Relaxed surfaces of KSi2GaO6 (I41/a)

Miller indices refer to the conventional cell with roughly a = 13.2 Å, c = 13.9 Å. A slab's termination, or an adsorbate's site, needn't be the most stable one. Unless it was free, the lattice is the bulk crystal's, which may come from another functional.

A (100) slab (16 Ga, 16 K, 96 O and 32 Si atoms), relaxed in r2SCAN+rVV10 with the first 64 atoms held:
160
Lattice="12.9799 0 0 0 13.9662 0 0 0 28.8918" pbc="T T F"
O 1.588 5.108 12.114
O 8.078 8.859 12.114
O 6.666 5.132 12.17
O 0.176 8.834 12.17
Si 11.214 1.198 12.491
Si 4.724 12.768 12.491
K 11.445 5.018 12.636
K 4.955 8.949 12.636
Si 8.445 2.294 12.68
Si 1.955 11.672 12.68
O 9.619 1.17 12.891
K 1.81 1.526 12.911
O 4.158 5.367 12.858
O 9.104 6.538 12.931
O 2.614 7.429 12.931
O 10.648 8.599 12.858
K 8.3 12.44 12.911
O 3.129 12.796 12.891
Ga 5.458 1.708 12.957
Ga 11.948 12.258 12.957
O 9.022 3.73 13.102
Si 2.622 5.835 13.138
Si 9.112 8.131 13.138
O 2.532 10.236 13.102
Ga 7.979 5.199 13.414
Ga 1.489 8.767 13.414
O 7.175 1.831 13.573
O 0.685 12.135 13.573
O 12.107 1.66 13.761
O 5.617 12.306 13.761
O 4.214 1.641 14.27
O 10.704 12.326 14.27
O 2.276 5.343 14.622
O 8.766 8.624 14.622
O 7.363 5.323 15.131
O 0.873 8.643 15.131
O 12.295 5.152 15.319
O 5.805 8.815 15.319
Ga 11.491 1.784 15.478
Ga 5.001 12.182 15.478
Si 3.868 1.148 15.754
O 10.448 3.253 15.79
O 3.958 10.713 15.79
Si 10.358 12.818 15.754
Ga 1.032 5.275 15.935
Ga 7.522 8.691 15.935
O 10.365 0.446 15.961
O 2.331 1.616 16.034
K 4.68 5.457 15.981
O 9.851 5.813 16.001
O 3.361 8.153 16.001
K 11.17 8.509 15.981
O 8.821 12.35 16.034
O 3.875 13.521 15.961
Si 11.025 4.689 16.212
Si 4.535 9.277 16.212
K 8.025 1.966 16.256
K 1.535 12.001 16.256
Si 8.256 5.785 16.401
Si 1.766 8.181 16.401
O 12.804 1.851 16.722
O 6.314 12.115 16.722
O 4.902 1.876 16.777
O 11.392 12.091 16.777
O 4.316 4.304 8.072
O 10.806 9.662 8.072
O 10.723 6.935 8.508
O 4.233 7.031 8.508
K 6.952 4.188 8.604
K 0.462 9.778 8.604
O 6.995 1.59 8.765
O 12.163 2.035 8.799
O 5.673 11.932 8.799
O 0.505 12.376 8.765
Si 3.948 5.47 9.037
Si 10.438 8.496 9.037
K 4.438 1.791 9.303
Ga 11.319 5.487 9.263
Ga 4.829 8.479 9.263
K 10.928 12.175 9.303
O 9.677 1.394 9.357
O 10.376 3.971 9.381
O 3.886 9.996 9.381
O 3.187 12.572 9.357
O 2.382 5.54 9.581
O 8.871 8.426 9.581
Si 10.854 2.44 9.679
Si 4.364 11.527 9.679
Si 8.082 1.22 9.816
Ga 0.614 1.743 9.788
Ga 7.104 12.223 9.788
Si 1.592 12.746 9.816
O 12.8 5.276 10.217
O 6.31 8.69 10.217
O 1.576 0.369 10.327
O 8.066 13.597 10.327
O 1.492 3.162 10.418
O 4.898 5.35 10.377
O 11.388 8.616 10.377
O 7.982 10.804 10.418
Si 1.336 4.781 10.532
Si 7.826 9.185 10.532
O 8 2.22 11.121
O 1.511 11.746 11.121
O 11.396 2.312 11.26
O 4.906 11.654 11.26
O 4.96 3.063 11.81
Si 5.189 4.668 11.815
Si 11.679 9.298 11.815
O 11.45 10.903 11.81
O 5.211 0.214 11.904
O 11.701 13.753 11.904
O 1.279 6.769 16.988
O 7.769 7.197 16.988
Si 1.301 2.315 17.077
O 1.53 3.92 17.082
O 8.02 10.046 17.082
Si 7.79 11.651 17.077
O 8.074 4.671 17.631
O 1.584 9.295 17.631
O 11.469 4.763 17.77
O 4.979 9.204 17.77
Si 5.154 2.202 18.36
Si 11.644 11.764 18.36
O 1.592 1.633 18.515
O 4.998 3.821 18.473
O 11.488 10.145 18.473
O 8.082 12.334 18.515
O 4.914 6.614 18.565
O 11.404 7.352 18.565
O 6.669 1.707 18.675
O 0.179 12.259 18.675
Ga 5.876 5.24 19.104
Si 11.388 5.763 19.076
Si 4.898 8.203 19.076
Ga 12.366 8.726 19.104
Si 8.616 4.544 19.212
Si 2.126 9.423 19.212
O 4.108 1.443 19.311
O 10.598 12.523 19.311
O 9.094 3.013 19.511
O 9.793 5.589 19.535
O 3.303 8.377 19.535
O 2.604 10.954 19.511
Ga 8.15 1.496 19.629
K 2.052 5.192 19.589
K 8.542 8.775 19.589
Ga 1.66 12.47 19.629
Si 2.542 1.513 19.855
Si 9.032 12.453 19.855
O 7.307 4.949 20.093
O 12.475 5.393 20.126
O 5.985 8.574 20.126
O 0.817 9.018 20.093
K 12.518 2.795 20.288
K 6.028 11.171 20.288
O 8.746 0.048 20.384
O 2.257 13.918 20.384
O 2.174 2.679 20.82
O 8.664 11.287 20.82

A (001) slab (16 Ga, 16 K, 96 O and 32 Si atoms), relaxed in r2SCAN+rVV10 with the first 76 atoms held:
160
Lattice="12.9799 0 0 0 12.9799 0 0 0 30.4173" pbc="T T F"
O 12.349 1.515 12.163
O 0.631 4.975 12.163
Si 5.867 1.308 12.865
Si 7.113 5.182 12.865
O 12.864 8.045 12.887
Si 1.479 8.445 12.915
Si 11.501 11.025 12.915
O 0.116 11.425 12.887
K 5.055 8.025 13.243
K 7.925 11.445 13.243
O 7.403 1.588 13.333
O 5.576 4.902 13.333
O 7.459 6.666 13.358
O 2.372 7.175 13.377
Ga 8.703 7.979 13.425
Ga 4.277 11.491 13.425
O 10.608 12.295 13.377
O 5.521 12.804 13.358
Ga 11.224 1.032 13.501
Ga 1.756 5.458 13.501
O 10.42 7.363 13.549
O 2.56 12.107 13.549
O 4.833 2.331 13.593
O 9.911 2.276 13.568
O 3.069 4.214 13.568
O 8.147 4.158 13.593
K 1.71 1.81 13.683
K 11.27 4.68 13.683
Si 11.69 8.256 14.011
O 1.69 9.619 14.038
O 11.29 9.851 14.038
Si 1.29 11.214 14.011
Si 8.427 2.622 14.061
Si 4.553 3.868 14.061
O 8.22 9.104 14.763
O 4.76 10.365 14.763
O 12.267 1.344 14.97
O 0.713 5.146 14.97
O 12.267 7.834 15.447
O 0.713 11.636 15.447
O 8.22 2.614 15.654
O 4.76 3.875 15.654
Si 11.69 1.766 16.406
O 1.69 3.129 16.379
O 11.29 3.361 16.379
Si 1.29 4.724 16.406
Si 8.427 9.112 16.357
Si 4.553 10.358 16.357
K 1.71 8.3 16.735
K 11.27 11.17 16.735
O 4.833 8.821 16.825
O 9.911 8.766 16.849
O 8.147 10.648 16.825
O 3.069 10.704 16.849
O 10.42 0.873 16.869
O 2.56 5.617 16.869
Ga 11.224 7.522 16.916
Ga 1.756 11.948 16.916
O 2.372 0.685 17.04
Ga 8.703 1.489 16.992
Ga 4.277 5.001 16.992
O 10.608 5.805 17.04
O 7.459 0.176 17.06
O 5.521 6.314 17.06
O 7.403 8.078 17.084
O 5.576 11.392 17.084
K 5.055 1.535 17.174
K 7.925 4.955 17.174
O 12.864 1.555 17.53
Si 1.479 1.955 17.502
Si 11.501 4.535 17.502
O 0.116 4.935 17.53
Si 5.867 7.798 17.552
Si 7.113 11.672 17.552
O 12.349 8.005 18.255
O 0.631 11.465 18.255
O 3.683 7.663 8.738
O 9.297 11.806 8.738
O 3.377 2.075 9.083
O 9.603 4.415 9.083
O 8.118 9.706 9.557
O 4.862 9.764 9.557
Si 4.885 8.151 9.742
Si 8.095 11.318 9.742
O 0.615 1.828 9.786
O 12.365 4.662 9.786
O 6.455 7.712 9.847
O 6.525 11.757 9.847
Si 2.116 2.405 10.069
O 11 2.456 10.133
O 1.98 4.034 10.133
Si 10.864 4.084 10.069
O 1.128 6.539 10.053
O 8.994 7.236 10.124
O 3.986 12.234 10.124
O 11.851 12.931 10.053
K 8.296 1.754 10.314
K 4.684 4.736 10.314
Ga 2.54 7.625 10.265
Ga 10.44 11.845 10.265
Ga 4.174 1.026 10.421
Ga 8.806 5.464 10.421
Si 7.868 8.364 10.416
Si 5.112 11.106 10.416
K 11.582 7.799 10.516
K 1.398 11.671 10.516
Si 12.21 1.437 10.557
Si 0.769 5.053 10.557
O 4.222 7.429 11.075
O 8.758 12.041 11.075
O 5.739 1.532 11.247
O 7.241 4.958 11.247
O 2.674 1.641 11.4
O 10.306 4.849 11.4
O 1.83 8.946 11.401
O 11.15 10.524 11.401
O 7.986 8.856 11.956
O 4.994 10.614 11.956
O 7.986 2.366 18.461
O 4.994 4.124 18.461
O 1.83 2.456 19.016
O 11.15 4.034 19.016
O 2.674 8.131 19.018
O 10.306 11.339 19.018
O 5.739 8.022 19.17
O 7.241 11.448 19.17
O 4.222 0.939 19.343
O 8.758 5.551 19.343
K 11.582 1.309 19.901
K 1.398 5.181 19.901
Si 12.21 7.927 19.861
Si 0.769 11.543 19.861
Si 7.868 1.874 20.002
Si 5.112 4.616 20.002
Ga 4.174 7.516 19.996
Ga 8.806 11.954 19.996
K 8.296 8.244 20.103
K 4.684 11.226 20.103
Ga 2.54 1.135 20.153
Ga 10.44 5.355 20.153
O 8.994 0.746 20.293
O 3.986 5.744 20.293
Si 2.116 8.895 20.348
O 11 8.946 20.285
O 1.98 10.524 20.285
Si 10.864 10.574 20.348
O 1.128 0.049 20.364
O 11.851 6.441 20.364
O 6.455 1.222 20.571
O 6.525 5.267 20.571
O 0.615 8.318 20.632
O 12.365 11.152 20.632
Si 4.885 1.661 20.675
Si 8.095 4.828 20.675
O 8.118 3.216 20.86
O 4.862 3.274 20.86
O 3.377 8.565 21.334
O 9.603 10.905 21.334
O 3.683 1.173 21.679
O 9.297 5.316 21.679

A (110) slab (16 Ga, 16 K, 96 O and 32 Si atoms), relaxed in r2SCAN+rVV10 with the first 82 atoms held:
160
Lattice="11.5327 0 0 -3.0761 11.1149 0 0 0 33.7747" pbc="T T F"
K 4.709 2.722 12.227
K 3.747 8.393 12.369
Si 9.088 0.355 12.635
O 10.519 1.071 12.744
Si 1.723 4.519 12.782
O 1.005 5.979 12.775
Ga 8.991 8.562 12.81
O 0.637 3.343 12.924
O -1.062 7.521 12.859
O 5.795 6.691 13.108
O 6.111 9.983 13.316
O 7.982 1.231 13.48
O -0.139 10.966 13.491
Si 0.266 7.129 13.663
O 1.344 8.312 13.816
O 2.901 10.655 13.753
O 2.713 4.354 14.067
Ga 1.249 10.066 14.27
K 8.861 3.95 14.398
Si 6.759 0.749 14.459
O 8.297 8.935 14.46
O 5.822 2.044 14.726
Si 6.8 9.493 14.727
K 0.868 1.257 14.787
Ga 5.716 6.667 14.916
O -0.18 6.555 15.118
O 4 6.291 15.37
O 5.843 8.416 15.433
Si 3.148 4.937 15.522
O 6.954 5.57 15.694
O 6.938 10.8 15.706
O 7.415 0.216 15.87
O 1.251 10.149 16.078
O 3.879 3.762 16.327
O -0.6 4.284 16.262
O 9.183 2.088 16.441
Ga 5.278 2.613 16.376
O 1.842 5.342 16.41
Si 0.244 5.644 16.403
Si 8.875 0.517 16.551
K 3.438 8.629 16.817
K 9.247 8.043 16.958
Si 6.886 5.04 17.224
O 6.578 3.47 17.334
O 2.386 0.215 17.364
O 0.349 1.796 17.448
Ga 10.483 2.944 17.399
Si 0.909 11.028 17.372
O 4.829 1.273 17.513
O -0.098 6.524 17.697
O 8.346 5.342 17.905
O 5.747 5.873 18.069
O 5.731 11.102 18.08
Si 1.08 0.62 18.253
O 6.842 8.256 18.342
O -2.848 10.381 18.405
O 1.332 10.118 18.656
Ga 6.969 10.005 18.859
O 9.939 3.514 19.049
K 3.361 4.3 18.987
Si 5.885 7.179 19.048
Si 9.002 4.808 19.316
O 4.388 7.737 19.315
K 6.9 1.607 19.376
Ga -0.097 6.607 19.505
O 1.515 1.204 19.708
O 9.784 6.017 20.022
O -0.192 8.36 19.959
Si 0.886 9.543 20.111
O 7.779 4.326 20.295
O 1.291 5.706 20.283
O 6.574 6.689 20.459
O 6.89 9.981 20.667
O 3.592 2.215 20.851
O 2.214 9.152 20.916
Si 2.506 1.039 20.992
O 5.241 4.487 21.03
Ga 3.693 8.11 20.965
O 0.147 10.693 20.999
Si 6.673 5.202 21.14
K 8.938 8.279 21.406
K -0.481 2.836 21.547
O 6.297 6.056 8.01
K 5.088 2.428 8.154
O 3.908 7.266 8.599
O 0.395 8.592 8.701
O 7.024 0.218 8.763
O 8.278 7.84 8.813
O 1.341 11.014 8.811
Si 4.964 6.155 8.967
Si 7.487 6.544 9.037
O 2.414 2.727 9.123
Ga 2.104 7.689 9.1
O -1.194 11.103 9.07
O 4.35 4.716 9.273
Si 0.108 10.067 9.315
O 1.525 5.985 9.376
O 8.392 5.297 9.599
Si 2.72 10.697 9.645
Ga 2.545 4.508 9.706
K 7.698 10.177 9.654
Si 1.689 1.477 9.852
O 2.768 9.134 10.046
O 0.125 1.799 10.125
O 7.374 2.967 10.165
K -0.932 6.779 10.195
Ga 7.483 1.188 10.279
O 6.103 6.583 10.314
Si 8.265 4.156 10.774
O 5.835 0.586 10.943
O 0.164 9.883 10.955
O 8.744 0.193 11.081
O 2.361 1.193 11.339
O 9.667 3.702 11.396
O 2.685 4.357 11.517
Ga -0.478 2.497 11.719
O 7.924 7.55 11.755
Si 6.791 6.447 11.891
O 7.376 4.914 11.961
O -2.2 10.151 11.99
Si -0.719 10.797 11.99
O 8.385 0.644 21.814
Si 1.871 5.876 21.785
O 3.352 6.522 21.785
Si 5.893 10.225 21.884
O 4.761 9.122 22.019
Ga 4.707 3.061 22.056
O 1.543 1.2 22.258
O 6.094 1.856 22.379
O 1.867 4.364 22.436
O 7.017 5.365 22.693
O 9.926 4.971 22.832
O 0.988 6.789 22.819
Si 7.496 1.401 23.001
Ga 8.278 4.369 23.495
O 6.582 10.089 23.461
O 8.387 2.59 23.61
O 4.103 3.759 23.65
K 2.084 9.893 23.58
O -1.616 7.539 23.728
Si 2.539 4.08 23.922
Ga 1.683 1.05 24.068
Si -1.568 5.976 24.13
K 4.987 6.496 24.121
O 7.369 0.261 24.175
O -0.373 10.687 24.399
O -0.121 0.841 24.502
Si 1.044 6.605 24.46
O 1.814 2.831 24.652
O 2.346 5.57 24.705
Ga -0.952 8.983 24.675
Si 5.198 10.128 24.738
Si 7.721 10.517 24.807
O 8.737 5.34 25.012
O -0.189 5.658 24.964
O 4.407 8.832 24.962
O 0.757 8.081 25.073
O 8.777 9.406 25.176
K -0.86 3.129 25.621
O 6.388 10.616 25.765

A (112) slab (16 Ga, 16 K, 96 O and 32 Si atoms), relaxed in r2SCAN+rVV10 with the first 58 atoms held:
160
Lattice="11.5327 0 0 0 18.3564 0 0 0 26.7891" pbc="T T F"
O 1.19 1.517 11.349
Si 5.735 11.607 11.365
O 5.37 1.769 11.613
O 5.289 17.547 11.582
Ga 11.007 1.971 11.726
O 10.928 3.78 11.749
Si 9.989 5.073 11.654
O 1.975 13.321 11.686
O 10.149 14.785 11.748
Ga 5.287 15.739 11.665
O 10.979 6.358 11.82
O 4.513 12.586 11.847
O 7.666 8.552 11.889
K 0.094 11.278 11.873
Si 4.924 3.224 12.188
K 5.594 6.689 12.223
Si 10.838 16.196 12.238
O 0.613 8.617 12.412
O 6.252 4.028 12.579
O 3.312 9.624 12.704
O 6.673 11.34 12.659
O 8.903 5.215 12.83
O 0.803 15.929 12.796
K 7.476 18.286 13.102
Ga 7.217 9.69 13.229
Ga 1.497 14.279 13.169
K 7.785 13.838 13.337
O 9.881 16.902 13.314
O 3.846 3.072 13.37
O 5.382 15.285 13.419
O 10.88 1.455 13.475
K 1.443 4.518 13.452
Ga 7.731 4.077 13.621
Ga 2.011 8.666 13.56
K 1.753 0.071 13.687
O 8.426 2.428 13.993
O 0.325 13.142 13.959
O 2.556 7.017 14.13
O 5.916 8.732 14.085
O 2.977 14.328 14.21
O 8.615 9.739 14.377
Si 9.923 2.161 14.552
K 3.634 11.667 14.566
Si 4.304 15.132 14.601
O 4.715 5.771 14.942
K 9.134 7.078 14.916
O 1.562 9.804 14.9
O 10.612 3.571 15.041
O 9.782 11.998 14.969
O 9.833 14.577 15.04
Ga 3.941 2.618 15.124
O 7.253 5.035 15.103
Si 10.772 13.283 15.135
Ga 9.754 16.385 15.063
O 3.94 0.81 15.207
O 3.858 16.587 15.176
Si 3.493 6.75 15.424
O 8.038 16.839 15.44
O 3.596 10.584 7.906
K 10.746 2.054 8.086
O 9.398 11.941 8.155
K 5.259 3.55 8.287
O 7.333 5.015 8.276
K 5.729 9.542 8.288
O 1.092 11.456 8.318
Ga 11.096 12.253 8.515
O 6.858 16.283 8.702
O 9.147 18.276 8.661
O 1.153 0.67 8.82
O 3.233 5.468 8.947
Si 2.63 11.281 8.899
Ga 7.32 18.006 8.936
O 5.932 0.689 9.342
Si 8.163 5.768 9.313
O 2.394 2.971 9.515
O 3.185 12.764 9.456
O 11.317 13.789 9.515
O 8.903 14.771 9.476
K 1.729 16.285 9.531
O 8.105 9.862 9.586
Ga 8.29 11.682 9.614
O 8.009 7.295 9.661
Si 1.988 1.404 9.932
O 0.805 7.596 9.891
Ga 2.425 6.824 10.024
Si 7.672 15.668 9.959
Si 2.933 4.383 10.136
O 6.593 12.174 10.105
O 3.412 0.591 10.245
O 9.285 5.026 10.151
Si 9.619 18.021 10.237
O 2.434 10.425 10.339
Si 9.97 13.927 10.391
Si 8.502 8.656 10.533
O 3.688 8.006 10.588
Si 4.968 0.504 10.69
O 8.243 17.159 10.67
O 9.654 1.147 10.838
O 10.1 8.621 10.771
O 3.849 14.98 10.825
O 10.862 17.124 10.825
O 4.357 4.012 10.872
O 5.056 10.192 10.861
O 9.406 12.492 10.88
Si 3.393 13.41 10.923
O 2.076 5.295 11.14
Si 3.568 9.55 11.114
O 6.846 14.996 11.122
Si 11.446 7.798 11.217
Si 9.315 10.559 15.572
O 7.153 13.062 15.649
O 2.382 3.36 15.667
Si 5.66 8.806 15.675
Si 5.835 4.947 15.866
O 11.355 5.864 15.909
O 4.172 8.164 15.928
O 4.871 14.345 15.918
O 9.898 1.232 15.964
O 5.379 3.376 15.964
O 10.66 9.736 16.018
O 11.107 17.209 15.951
O 0.985 1.198 16.119
Si 4.26 17.852 16.099
O 5.54 10.351 16.201
Si 0.726 9.7 16.256
Si 10.791 4.429 16.398
O 6.794 7.931 16.449
O 5.816 17.765 16.544
Si 11.142 0.336 16.552
O 11.476 13.33 16.638
O 2.635 6.182 16.684
Si 6.295 13.974 16.653
Si 1.556 2.689 16.83
Ga 6.803 11.532 16.765
O 8.423 10.76 16.898
Si 7.241 16.952 16.857
O 1.219 11.061 17.128
Ga 0.939 6.674 17.175
O 1.124 8.494 17.202
K 7.498 2.07 17.257
O 0.325 3.586 17.313
O 9.444 4.568 17.274
O 6.043 5.592 17.333
O 6.835 15.386 17.274
O 3.297 17.667 17.447
Si 1.064 12.588 17.477
O 5.995 12.888 17.842
Ga 1.909 0.35 17.853
Si 6.598 7.076 17.89
O 8.075 17.687 17.968
O 0.082 0.081 18.128
O 2.37 2.074 18.087
Ga 9.665 6.104 18.274
O 8.136 6.901 18.471
K 3.5 8.819 18.5
O 1.893 13.34 18.514
K 3.969 14.802 18.504
O 11.362 6.415 18.634
K 10.014 16.304 18.706
O 5.632 7.772 18.883
